Relaxed structures from a DFT study of these cases:
- an O vacancy with added H near the interface of amorphous Al2O3 on amorphous InGa3Zn2O8
- an O vacancy near the interface of amorphous Al2O3 on amorphous InGa3Zn2O8

They can include metastable forms and reference structures, such as a clean host or a free molecule. Learned potentials proposed many of the starting structures, and made any amorphous part.

A periodic cell (Al52Ga30In10O157Zn20, charge +2), relaxed in r2SCAN:
269
Lattice="11 0 0 0 11 0 0 0 25.3497" pbc="T T T"
O 7.871 9.375 0.19
Ga 8.315 3.939 0.269
O 0.283 9.908 0.279
In 2.504 3.903 0.443
O 5.558 7.17 0.562
Zn 7.548 0.321 0.661
Zn 3.596 0.684 0.705
Ga 5.528 5.238 0.949
Ga 9.585 9.098 0.923
Ga 3.454 7.348 0.975
O 3.675 5.471 1.142
O 8.943 5.512 1.081
O 5.828 3.221 1.19
O 1.535 7.737 1.167
In 10.998 6.207 1.254
O 8.981 2.861 1.615
O 3.004 2.299 1.681
Zn 10.924 2.875 1.723
O 3.292 10.09 1.716
O 0.354 0.997 1.778
Zn 1.44 9.695 1.908
O 8.989 10.563 2.111
O 6.284 0.367 2.158
O 0.799 4.474 2.306
O 9.875 7.802 2.32
Ga 6.052 2.108 2.606
Zn 8.294 6.41 2.73
O 6.017 5.547 2.765
O 3.963 7.816 2.751
O 7.25 8.024 3.001
Ga 10.278 0.373 3.175
Zn 8.709 3.67 3.312
Ga 5.64 7.313 3.364
Ga 3.863 9.867 3.438
In 7.301 10.031 3.447
Ga 2.839 2.016 3.467
O 0.381 9.832 3.604
O 4.663 2.557 3.849
O 0.954 6.73 3.835
O 7.283 2.455 3.941
Zn 4.799 4.596 3.89
Ga 10.707 8.073 3.968
O 2.873 0.341 4.127
Ga 1.283 4.826 4.061
O 10.012 1.89 4.266
O 8.726 5.273 4.279
Zn 2.803 7.144 4.275
O 5.439 9.749 4.37
O 1.761 2.962 4.571
O 3.124 5.231 4.644
O 8.699 10.691 4.9
O 2.977 8.903 5.022
Zn 1.618 10.324 5.131
Ga 8.327 1.533 5.214
O 5.214 7.224 5.178
Ga 5.52 2.464 5.544
O 5.926 4.28 5.599
O 10.078 8.02 5.666
O 0.541 4.73 5.809
Zn 10.718 2.94 5.854
Ga 4.645 8.856 5.966
O 6.676 1.148 6.104
In 7.829 5.025 6.195
Zn 4.825 5.856 6.416
O 8.768 2.899 6.486
In 2.466 3.881 6.506
Zn 10.783 6.337 6.619
O 4.068 2.446 6.707
In 9.153 9.597 6.698
O 0.585 10.294 6.713
O 4.575 10.454 6.976
O 7.129 9.169 7.222
O 0.98 2.492 7.428
Ga 6.352 10.822 7.394
O 9.198 5.779 7.481
O 1.318 7.054 7.587
Zn 1.533 0.629 7.718
O 3.644 5.1 7.731
O 6.337 6.004 7.66
O 4.25 8.054 7.77
Ga 0.856 8.762 7.826
O 8.85 0.29 8.056
Ga 4.453 1.932 8.421
In 8.058 2.258 8.469
O 10.118 8.949 8.569
Ga 3.893 9.793 8.649
O 6.142 1.196 8.688
Zn 2.946 6.721 8.702
In 6.207 7.827 8.777
O 3.156 0.742 8.859
O 2.077 9.497 8.932
Ga 5.49 4.841 8.97
Ga 0.407 2.763 9.199
O 7.171 4.025 9.154
Zn 8.813 5.185 9.25
O 9.691 3.265 9.509
O 4.525 3.304 9.642
O 5.517 9.723 9.618
O 0.269 0.887 9.681
Ga 9.614 10.925 9.756
O 1.641 3.976 9.851
O 4.853 6.314 9.949
O 7.795 7.274 10.016
Ga 9.504 7.936 9.994
Zn 1.908 0.024 10.313
O 10.139 6.274 10.38
Zn 6.322 0.286 10.54
O 8.246 1.034 10.546
Ga 3.127 3.366 10.817
O 2.294 6.926 10.787
O 9.742 9.508 11.061
In 0.807 5.438 11.21
O 2.991 9.837 11.333
O 2.508 1.754 11.487
In 9.165 2.648 11.593
Zn 7.72 6.252 11.744
Ga 4.257 6.435 11.728
O 10.956 3.624 12.045
Ga 2.2 8.377 12.018
O 5.395 1.042 12.07
O 3.555 4.662 12.073
O 8.117 4.401 12.188
Zn 3.716 0.218 12.446
O 5.972 6.849 12.422
O 10.382 1.049 12.685
Ga 1.16 1.531 12.753
Ga 9.779 9.148 12.915
O 8.415 7.886 13.021
O 3.469 7.538 13.107
O 0.58 8.397 13.059
O 0.737 5.677 13.346
O 2.03 0.077 13.528
Ga 6.626 8.217 13.491
Ga 6.262 1.611 13.565
O 8.094 1.953 13.766
Al 0.133 4.095 13.791
Zn 4.246 4.15 13.757
O 6.233 9.977 13.785
O 6.036 3.457 13.86
Al 7.801 4.021 13.881
O 1.305 2.789 14.03
Al 0.751 7.108 14.316
Ga 9.662 1.032 14.411
O 9.532 3.999 14.582
O 9.576 10.135 14.56
O 7.473 5.572 14.814
O 4.202 5.731 15.045
Al 3.788 7.599 14.967
O 3.622 9.492 14.991
O 5.256 1.188 15.126
Al 5.191 10.38 15.117
O 5.786 7.632 15.157
Al 2.131 10.489 15.175
O 10.345 7.283 15.332
O 2.114 6.898 15.375
O 3.29 3.444 15.502
Al 5.866 5.795 15.663
Al 8.779 6.486 15.71
Al 1.553 2.549 15.789
Al 2.555 5.154 15.831
O 10.537 1.871 15.87
O 0.822 4.29 15.907
Al 10.005 8.987 15.987
O 0.764 9.618 15.982
O 2.334 0.989 16.055
O 8.327 8.217 16.125
Al 4.773 2.664 16.166
Al 9.893 3.565 16.35
O 5.807 4.11 16.517
Al 6.682 8.26 16.735
O 5.684 9.768 16.682
O 8.086 2.797 16.935
O 9.024 5.144 16.906
O 4.03 7.658 17.09
O 6.741 6.369 17.195
Al 7.352 4.418 17.333
O 2.651 5.248 17.593
O 2.924 10.203 17.569
O 4.378 1.931 17.701
Al 4.327 9.261 17.701
Al 1.205 9.611 17.732
O 1.615 2.571 17.771
Al 2.741 1.029 17.905
Al 7.944 1.46 17.986
Al 2.849 6.896 18.148
O 10.256 9.132 18.051
O 10.361 3.442 18.177
Al 1.266 4.324 18.318
O 1.455 7.961 18.268
O 6.583 0.551 18.43
O 0.958 0.203 18.546
O 9.455 0.834 18.502
Al 0.036 1.808 18.517
O 0.198 5.723 18.535
O 6.917 8.516 18.506
Al 9.548 5.043 18.927
Al 7.323 6.802 18.934
Al 10.82 7.415 18.96
O 7.602 4.708 19.068
O 9.068 6.848 19.067
Al 5.154 1.496 19.272
Al 9.588 10.248 19.346
O 4.69 9.301 19.459
Al 6.488 9.928 19.612
O 3.405 0.888 19.686
O 3.533 6.761 19.768
O 1.932 4.252 20.065
O 6.046 6.368 20.089
O 0.555 1.896 20.23
O 6.131 2.77 20.159
O 8.119 10.221 20.266
Al 1.109 0.155 20.455
Al 6.241 4.6 20.519
O 5.653 0.335 20.644
O 9.896 4.707 20.649
Al 4.965 7.728 20.604
O 2.179 9.718 20.562
O 0.256 7.457 20.683
Al 3.853 10.43 20.749
Al 3.031 5.451 20.824
O 10.582 10.29 20.757
Al 1.38 3.021 21.243
O 6.365 8.756 21.224
O 4.457 4.507 21.32
Al 1.792 8.16 21.523
Al 6.688 1.647 21.591
Al 0.152 5.802 21.556
O 3.723 8.312 21.817
O 8.369 2.348 21.949
O 1.925 6.268 21.932
Al 7.713 9.641 21.917
O 7.284 4.857 22.005
Al 8.963 4.22 22.093
O 1.097 0.424 22.253
O 2.754 2.458 22.258
O 0.5 3.99 22.395
O 3.949 10.937 22.534
Al 10.719 10.216 22.594
Al 4.216 3.367 22.663
O 9.184 9.077 22.724
O 7.067 0.118 22.761
O 9.858 5.976 22.798
O 5.698 2.432 22.852
O 0.901 8.845 23.023
Al 2.538 0.85 23.073
O 5.103 6.444 23.136
Al 6.644 5.776 23.39
Al 4.281 7.924 23.441
Al 9.339 7.47 23.541
Al 5.429 10.835 23.541
Al 8.797 1.765 23.583
O 10.078 0.561 23.901
O 9.336 3.61 23.919
O 7.639 7.143 23.951
O 5.51 9.13 24.02
Al 0.109 3.991 24.082
O 4.108 3.508 24.42
O 2.967 8.018 24.593
O 2.151 0.572 24.724
Al 5.758 2.599 24.767
O 6.689 4.619 24.785
Al 1.135 8.406 24.775
O 5.178 0.867 24.937
O 7.582 1.952 24.868
O 0.97 5.204 24.986
O 10.348 7.715 24.975
Al 6.666 8.21 25.024
O 0.583 2.629 25.105
Al 0.459 0.769 25.277

A periodic cell (Al52Ga30In10O157Zn20, charge +1, net moment 1 μB), relaxed in r2SCAN:
269
Lattice="11 0 0 0 11 0 0 0 25.3497" pbc="T T T"
O 7.871 9.37 0.2
Ga 8.331 3.931 0.28
O 0.287 9.91 0.285
In 2.515 3.898 0.439
O 5.582 7.188 0.623
Zn 7.541 0.311 0.66
Zn 3.603 0.672 0.696
Ga 9.588 9.094 0.928
Ga 5.536 5.24 0.953
Ga 3.458 7.353 0.981
O 3.682 5.474 1.132
O 8.955 5.503 1.102
O 5.82 3.205 1.197
O 1.535 7.736 1.172
In 0.004 6.205 1.255
O 8.991 2.851 1.627
O 3.005 2.288 1.679
Zn 10.934 2.873 1.72
O 3.294 10.085 1.72
O 0.358 0.994 1.78
Zn 1.44 9.695 1.915
O 8.989 10.555 2.12
O 6.281 0.352 2.161
O 0.806 4.47 2.311
O 9.877 7.796 2.324
Ga 6.049 2.093 2.612
O 6.011 5.529 2.778
Zn 8.304 6.391 2.755
O 3.954 7.81 2.763
O 7.262 8.003 3.048
Ga 10.28 0.371 3.177
Zn 8.716 3.641 3.333
Ga 5.636 7.299 3.361
Ga 3.858 9.853 3.445
Ga 2.834 2.005 3.463
In 7.298 10.018 3.453
O 0.379 9.828 3.61
O 0.955 6.72 3.845
O 7.282 2.429 3.947
O 4.659 2.536 3.856
Zn 4.795 4.575 3.901
Ga 10.709 8.066 3.972
O 2.865 0.33 4.125
Ga 1.282 4.813 4.07
O 10.002 1.876 4.28
O 8.715 5.244 4.301
Zn 2.803 7.133 4.295
O 5.434 9.741 4.376
O 1.761 2.949 4.572
O 3.12 5.216 4.654
O 8.688 10.672 4.914
O 2.971 8.899 5.031
Zn 1.615 10.323 5.143
Ga 8.311 1.508 5.232
O 5.189 7.212 5.175
Ga 5.499 2.436 5.56
O 5.91 4.252 5.61
O 10.06 7.994 5.661
O 0.53 4.709 5.812
Zn 10.692 2.929 5.88
Ga 4.642 8.848 5.977
O 6.656 1.122 6.114
In 7.808 4.997 6.221
Zn 4.803 5.844 6.413
O 8.752 2.866 6.508
In 2.445 3.855 6.522
Zn 10.766 6.317 6.625
O 4.047 2.424 6.72
In 9.126 9.564 6.703
O 0.565 10.28 6.709
O 4.559 10.442 6.989
O 7.097 9.141 7.21
O 0.952 2.475 7.447
Ga 6.337 10.802 7.421
O 9.197 5.731 7.496
O 1.323 7.037 7.557
O 3.633 5.081 7.736
O 6.317 5.992 7.65
Zn 1.493 0.604 7.75
O 4.23 8.041 7.778
Ga 0.844 8.739 7.813
O 8.81 0.25 8.075
Ga 4.431 1.913 8.438
In 8.04 2.233 8.505
O 10.103 8.892 8.537
O 6.122 1.183 8.704
Zn 2.927 6.703 8.717
Ga 3.87 9.778 8.661
In 6.189 7.803 8.784
O 3.135 0.723 8.873
O 2.047 9.49 8.928
Ga 5.458 4.821 8.962
O 7.14 4.01 9.125
Ga 0.375 2.747 9.226
Zn 8.797 5.155 9.276
O 9.659 3.237 9.548
O 5.511 9.712 9.609
O 0.24 0.863 9.683
O 4.492 3.286 9.654
Ga 9.581 10.912 9.776
O 1.62 3.955 9.855
O 4.842 6.298 9.943
O 7.79 7.243 9.999
Ga 9.498 7.906 9.981
Zn 1.888 0.015 10.337
O 10.141 6.251 10.371
Zn 6.298 0.266 10.563
O 8.222 1.014 10.566
Ga 3.093 3.329 10.837
O 2.285 6.904 10.771
O 9.741 9.481 11.039
In 0.795 5.412 11.229
O 2.995 9.815 11.32
O 2.444 1.724 11.497
In 9.152 2.605 11.677
Ga 4.252 6.411 11.727
Zn 7.722 6.24 11.751
Ga 2.201 8.355 12.007
O 5.348 1.055 12.059
O 10.945 3.604 12.074
O 3.532 4.645 12.067
O 8.099 4.397 12.187
O 5.962 6.83 12.407
Zn 3.683 0.205 12.461
O 10.322 1.044 12.803
Ga 1.102 1.5 12.802
Ga 9.782 9.115 12.899
O 8.405 7.856 12.983
O 0.584 8.361 13.028
O 3.467 7.518 13.098
O 0.746 5.664 13.345
O 2.008 0.042 13.528
Ga 6.226 1.655 13.538
Ga 6.621 8.194 13.48
O 8.053 2.005 13.71
O 6.215 9.954 13.737
Al 0.152 4.084 13.834
Zn 4.192 4.156 13.769
O 5.995 3.489 13.876
Al 7.79 4.023 13.888
O 1.354 2.791 14.021
Al 0.754 7.098 14.311
O 9.594 10.051 14.524
Ga 9.53 0.974 14.562
O 9.528 4.01 14.592
O 7.473 5.574 14.817
Al 3.793 7.598 14.966
O 3.628 9.491 14.978
O 5.252 1.183 15.097
O 4.203 5.735 15.06
O 5.788 7.626 15.147
Al 5.207 10.373 15.089
Al 2.136 10.486 15.187
O 10.35 7.27 15.329
O 2.118 6.91 15.372
O 3.296 3.454 15.509
Al 5.872 5.784 15.678
Al 8.788 6.471 15.712
Al 1.536 2.549 15.793
Al 2.55 5.16 15.835
O 10.613 1.917 15.905
O 0.835 4.32 15.855
O 2.348 0.998 16.044
Al 9.997 8.98 15.983
O 0.764 9.62 15.986
Al 4.786 2.671 16.136
O 8.331 8.191 16.131
Al 9.873 3.567 16.364
O 5.823 4.102 16.528
Al 6.684 8.251 16.729
O 5.687 9.761 16.659
O 8.139 2.812 16.9
O 9.021 5.158 16.931
O 4.026 7.666 17.086
O 6.72 6.377 17.203
Al 7.364 4.371 17.361
Al 8.025 1.177 17.501
O 2.636 5.257 17.596
O 2.93 10.214 17.555
O 4.41 1.931 17.666
Al 4.332 9.271 17.685
Al 1.207 9.625 17.73
O 1.634 2.587 17.767
Al 2.764 1.051 17.892
Al 2.842 6.906 18.142
O 10.266 9.131 18.061
O 10.403 3.482 18.184
Al 1.256 4.331 18.336
O 1.464 7.984 18.284
O 6.645 0.56 18.38
O 9.467 0.836 18.453
Al 0.026 1.814 18.491
O 6.911 8.519 18.5
O 0.977 0.212 18.55
O 0.207 5.754 18.555
Al 9.554 5.064 18.927
Al 7.32 6.801 18.93
Al 10.816 7.445 18.969
O 7.597 4.736 19.083
O 9.067 6.864 19.083
Al 5.241 1.525 19.21
Al 9.6 10.286 19.327
O 4.699 9.329 19.447
Al 6.518 9.97 19.561
O 3.447 0.928 19.654
O 3.532 6.774 19.758
O 1.939 4.264 20.075
O 6.045 6.392 20.106
O 0.563 1.907 20.216
O 6.096 2.812 20.182
O 8.139 10.203 20.254
Al 1.115 0.169 20.447
Al 6.242 4.623 20.525
O 5.692 0.362 20.605
Al 4.964 7.766 20.575
O 2.217 9.751 20.583
O 9.899 4.727 20.653
O 0.262 7.484 20.694
O 10.592 10.301 20.75
Al 3.885 10.501 20.705
Al 3.032 5.472 20.827
Al 1.385 3.024 21.239
O 6.35 8.78 21.232
O 4.458 4.55 21.353
Al 1.81 8.174 21.523
Al 6.695 1.678 21.565
Al 0.151 5.82 21.55
O 3.725 8.255 21.828
O 1.916 6.272 21.937
Al 7.718 9.647 21.895
O 8.375 2.365 21.955
O 7.29 4.868 22.018
Al 8.97 4.221 22.09
O 1.098 0.441 22.251
O 2.765 2.461 22.255
O 0.494 3.978 22.396
O 3.973 10.946 22.509
Al 10.724 10.222 22.582
Al 4.226 3.374 22.66
O 9.186 9.083 22.721
O 7.084 0.129 22.751
O 9.869 5.982 22.807
O 5.711 2.438 22.857
O 0.911 8.86 23.027
Al 2.551 0.847 23.059
O 5.101 6.415 23.264
Al 6.659 5.768 23.413
Al 4.285 7.911 23.45
Al 9.344 7.478 23.539
Al 5.447 10.829 23.524
Al 8.789 1.756 23.58
O 10.08 0.562 23.903
O 9.339 3.61 23.933
O 7.65 7.14 23.966
O 5.512 9.127 24.024
Al 0.112 3.986 24.082
O 4.113 3.492 24.424
O 2.972 8.031 24.607
O 2.161 0.565 24.713
Al 5.761 2.588 24.77
O 6.706 4.615 24.812
Al 1.139 8.413 24.777
O 5.188 0.852 24.93
O 7.587 1.945 24.878
O 0.974 5.196 24.991
O 10.352 7.719 24.977
Al 6.665 8.206 25.029
O 0.593 2.625 25.107
Al 0.466 0.766 25.27

A periodic cell (Al52Ga30In10O157Zn20), relaxed in r2SCAN:
269
Lattice="11 0 0 0 11 0 0 0 25.3497" pbc="T T T"
O 7.879 9.383 0.207
Ga 8.345 3.94 0.285
O 0.304 9.933 0.297
In 2.534 3.903 0.421
Zn 7.536 0.321 0.65
O 5.604 7.21 0.647
Zn 3.621 0.669 0.674
Ga 9.6 9.11 0.928
Ga 5.549 5.256 0.953
Ga 3.469 7.366 0.978
O 3.694 5.486 1.114
O 8.968 5.511 1.114
O 5.826 3.209 1.197
In 0.016 6.219 1.25
O 1.546 7.75 1.173
O 9.001 2.857 1.633
O 3.018 2.288 1.662
Zn 10.943 2.891 1.71
O 3.303 10.095 1.719
O 0.373 1.013 1.785
Zn 1.45 9.705 1.924
O 8.995 10.566 2.125
O 6.277 0.348 2.153
O 0.813 4.482 2.31
O 9.881 7.805 2.32
Ga 6.045 2.09 2.61
O 6.001 5.525 2.786
Zn 8.315 6.382 2.774
O 3.954 7.812 2.764
O 7.27 7.99 3.078
Ga 10.287 0.386 3.172
Ga 2.826 1.999 3.443
Zn 8.718 3.617 3.351
Ga 5.635 7.296 3.366
Ga 3.858 9.849 3.448
In 7.294 10.013 3.443
O 0.378 9.834 3.611
O 0.951 6.72 3.849
O 7.278 2.407 3.946
O 4.649 2.521 3.852
Zn 4.787 4.561 3.902
Ga 10.709 8.072 3.97
O 2.86 0.329 4.119
Ga 1.278 4.807 4.073
O 9.983 1.864 4.299
O 8.689 5.22 4.32
Zn 2.8 7.131 4.298
O 5.432 9.733 4.379
O 1.761 2.943 4.559
O 3.112 5.212 4.658
O 8.659 10.653 4.926
O 2.965 8.9 5.028
Ga 8.28 1.482 5.247
O 5.166 7.2 5.176
Zn 1.616 10.332 5.15
Ga 5.456 2.406 5.572
O 5.875 4.219 5.615
O 10.024 7.965 5.641
O 0.507 4.685 5.806
Zn 10.642 2.923 5.907
Ga 4.635 8.837 5.988
O 6.616 1.095 6.117
In 7.766 4.965 6.24
Zn 4.757 5.828 6.406
O 8.714 2.828 6.531
In 2.407 3.819 6.532
Zn 10.728 6.292 6.62
O 4.007 2.393 6.732
In 9.07 9.517 6.693
O 0.535 10.26 6.691
O 4.522 10.426 7.005
O 7.032 9.103 7.186
Ga 6.305 10.777 7.438
O 0.905 2.45 7.457
O 9.178 5.674 7.501
O 1.312 7.013 7.508
O 6.276 5.965 7.637
O 3.601 5.05 7.737
Zn 1.435 0.568 7.777
O 4.191 8.017 7.781
Ga 0.816 8.709 7.779
O 8.738 0.192 8.078
Ga 4.384 1.883 8.456
In 7.996 2.195 8.538
O 10.068 8.813 8.477
O 6.074 1.157 8.714
Zn 2.88 6.674 8.722
Ga 3.823 9.752 8.676
In 6.149 7.765 8.787
O 3.086 0.698 8.894
O 1.994 9.471 8.916
Ga 5.398 4.783 8.951
O 7.083 3.978 9.1
Ga 0.319 2.713 9.243
Zn 8.757 5.109 9.29
O 9.605 3.196 9.579
O 5.481 9.679 9.606
O 0.179 0.82 9.66
O 4.425 3.254 9.672
Ga 9.518 10.879 9.782
O 1.575 3.909 9.859
O 4.817 6.268 9.932
Ga 9.482 7.848 9.939
O 7.773 7.185 9.961
O 10.137 6.203 10.344
Zn 1.828 0.001 10.362
Zn 6.242 0.229 10.583
O 8.166 0.97 10.566
O 2.258 6.855 10.743
Ga 3.023 3.255 10.869
O 9.733 9.424 10.989
In 0.76 5.354 11.252
O 2.963 9.789 11.297
O 2.311 1.681 11.544
Zn 7.711 6.203 11.746
Ga 4.235 6.372 11.716
In 9.122 2.534 11.752
O 5.218 1.065 12.006
Ga 2.191 8.31 11.973
O 10.929 3.537 12.119
O 3.48 4.614 12.053
O 8.11 4.391 12.199
O 5.941 6.796 12.384
Zn 3.579 0.194 12.479
Ga 9.789 9.024 12.844
O 10.173 0.98 12.921
Ga 0.955 1.419 12.905
O 8.386 7.792 12.91
O 0.577 8.27 12.965
O 3.46 7.492 13.074
O 0.746 5.604 13.347
Ga 6.093 1.756 13.441
Ga 6.622 8.165 13.443
O 1.944 10.976 13.549
O 7.902 2.046 13.566
O 6.233 9.932 13.673
Zn 4.104 4.206 13.783
O 5.917 3.564 13.895
Al 0.148 4.034 13.897
Al 7.785 3.994 13.897
O 1.292 2.705 14.105
Al 0.769 7.053 14.291
O 9.615 9.873 14.454
O 9.525 3.89 14.649
Ga 9.104 0.739 14.714
O 7.512 5.562 14.819
O 3.661 9.503 14.945
O 5.239 1.193 15.029
Al 3.81 7.612 14.957
Al 5.245 10.383 15.035
O 4.215 5.765 15.08
O 5.822 7.621 15.124
Al 2.168 10.503 15.225
O 10.377 7.223 15.318
O 2.134 6.942 15.357
O 3.308 3.488 15.509
Al 5.9 5.777 15.667
Al 8.809 6.461 15.731
O 0.872 4.391 15.821
Al 1.553 2.579 15.881
Al 2.555 5.195 15.862
O 2.412 1.03 16.049
Al 10.047 8.938 15.951
O 0.791 9.619 15.992
Al 4.817 2.696 16.087
O 8.371 8.175 16.152
O 10.827 2.007 16.352
Al 9.906 3.571 16.447
O 5.863 4.112 16.525
O 5.729 9.771 16.61
Al 6.711 8.251 16.709
O 8.186 2.849 16.965
O 9.053 5.182 16.962
O 4.057 7.693 17.084
O 6.738 6.388 17.198
Al 8.117 1.139 17.332
Al 7.393 4.384 17.387
O 2.976 10.237 17.525
O 4.504 1.935 17.616
O 2.655 5.306 17.617
Al 4.38 9.302 17.662
Al 1.245 9.656 17.729
O 1.793 2.676 17.822
Al 2.835 1.099 17.886
O 10.308 9.142 18.072
Al 2.876 6.947 18.159
O 6.733 0.558 18.313
Al 0.061 1.839 18.285
O 10.476 3.583 18.272
O 1.517 8.038 18.324
O 9.489 0.832 18.41
Al 1.289 4.368 18.398
O 1.035 0.244 18.521
O 6.921 8.535 18.482
O 0.26 5.829 18.591
Al 9.607 5.119 18.943
Al 7.348 6.821 18.928
Al 10.848 7.506 18.99
O 7.617 4.792 19.102
O 9.093 6.91 19.1
Al 5.341 1.549 19.15
Al 9.63 10.325 19.303
O 4.737 9.37 19.435
Al 6.572 10.018 19.507
O 3.543 0.971 19.617
O 3.564 6.809 19.777
O 0.592 1.943 20.14
O 1.956 4.326 20.127
O 6.073 6.434 20.118
O 6.137 2.85 20.168
O 8.176 10.192 20.239
Al 1.116 0.23 20.408
Al 6.277 4.662 20.522
O 5.772 0.398 20.57
Al 4.993 7.813 20.569
O 2.252 9.823 20.593
O 9.918 4.798 20.677
O 0.29 7.539 20.722
O 10.617 10.329 20.735
Al 3.928 10.56 20.669
Al 3.062 5.518 20.861
Al 1.379 3.032 21.217
O 6.362 8.809 21.258
O 4.494 4.587 21.367
Al 6.731 1.715 21.541
Al 1.84 8.229 21.524
Al 0.182 5.864 21.559
O 3.745 8.284 21.831
Al 7.744 9.669 21.877
O 8.405 2.396 21.956
O 7.318 4.893 22.03
O 1.939 6.316 21.969
Al 9.005 4.249 22.097
O 1.095 0.504 22.231
O 2.781 2.485 22.236
O 0.49 3.973 22.397
O 4.011 10.99 22.481
Al 4.248 3.381 22.641
Al 10.747 10.258 22.56
O 7.125 0.156 22.749
O 9.21 9.109 22.718
O 5.737 2.452 22.847
O 9.912 6.007 22.84
Al 2.566 0.868 23.029
O 0.943 8.918 23.035
O 5.12 6.444 23.306
Al 6.676 5.788 23.418
Al 4.3 7.941 23.449
Al 9.362 7.507 23.538
Al 5.479 10.854 23.502
Al 8.797 1.766 23.576
O 10.096 0.582 23.909
O 9.35 3.628 23.95
O 7.671 7.159 23.972
O 5.523 9.156 24.032
Al 0.124 4.001 24.08
O 4.131 3.498 24.41
O 2.989 8.06 24.612
O 2.178 0.576 24.689
Al 5.776 2.602 24.762
O 6.719 4.632 24.821
Al 1.156 8.446 24.777
O 5.212 0.863 24.92
O 7.6 1.962 24.88
O 0.991 5.207 24.994
O 10.369 7.749 24.979
Al 6.673 8.221 25.026
O 0.614 2.641 25.11
Al 0.486 0.783 25.262
